Orthorhombic WRu2Ag from first principles

This crystal was built from WRu2Ir (Cmcm; itself a constructed crystal) by replacing Ir by Ag.

How was it computed?
Our DFT code relaxed the cell in r2SCAN, with our DFT code's soft PAW datasets, plane waves to 500 eV, Gaussian smearing of 0.1 eV. A copy was also relaxed with the hybrid HSEsol (our DFT code).

Computing times, on virtual CPUs of a shared Intel Xeon server
Method | k-points | One run
r2SCAN (our DFT code) | 8×8×9 | 2.2 min on 1 CPU
TM (VASP) | 8×8×9 | not given
r2SCAN+SOC (our DFT code) | 8×8×9 | 2.2 min on 4 CPUs
HSEsol (our DFT code) | 7×7×7 | 97 s on 8 CPUs
One run is the wall time to compute the 8-atom cell from scratch, at fixed geometry with those k-points, plus any analysis of its bands, orbitals and charges, which differs between methods.

The resistivity is only the part that phonons cause in a perfect, ordered crystal, by the Boltzmann equation with harmonic phonons and no thermal expansion. In tests, half of 74 compounds measured 1.1 to 2 times r2SCAN's value, or 1.2 to 2.1 times PBEsol's, in part from their defects. A quarter measured more, carbides often several times as much, and a few about a third less than was computed. Spin-orbit coupling is left out, and can matter with W: in tests with Ta, W, Re, Ir and Pt, leaving it out put the resistivity 4 to 36% low. With a mean free path under about 3 nm a real metal's resistivity begins to saturate. That is left out, and may be why PBEsol puts titanium's and vanadium's about 25% high. Vanadium's is 60% high in r2SCAN, which makes its coupling too strong. The mean over directions is the inverse of the mean conductivity, and is near a polycrystal's value. HSEsol tends to make a metal's bands too wide and its moments too large, so a GGA is often nearer to measurement. HSEsol is HSE06's screened hybrid on PBEsol in place of PBE.

Where are the atoms?
The crystal is orthorhombic (Cmcm). Its primitive cell in POSCAR format:
WRu2Ag
1.0
2.8665 -4.6605 0
2.8665 4.6605 0
0 0 4.4179
Ru W Ag
4 2 2
Direct
0.338 0.1568 0.75
0.662 0.8432 0.25
0.1568 0.338 0.25
0.8432 0.662 0.75
0.8516 0.1484 0.75
0.1484 0.8516 0.25
0.3404 0.6596 0.75
0.6596 0.3404 0.25

What does the calculation predict?
Method | Formation energy (eV/atom) | Volume per atom (Å³) | Resistivity from phonons at 300 K (mean over directions), in μΩ cm
r2SCAN | 0.372 | 14.76 | 74.4
HSEsol | n/a | 14.36 | n/a

It has no band gap in r2SCAN, and the states at the Fermi level are mainly Ru d. It has none in HSEsol either. The hybrid HSE06 in our DFT code has no result, as it relaxes the crystal to another structure. The machine-learned potential MACE-MPA-0 has no result, as it relaxes the crystal to another structure.

What is known of its stability?
At 0 K, r2SCAN finds no imaginary vibration in a supercell of 96 atoms. In r2SCAN it is unstable against its elements.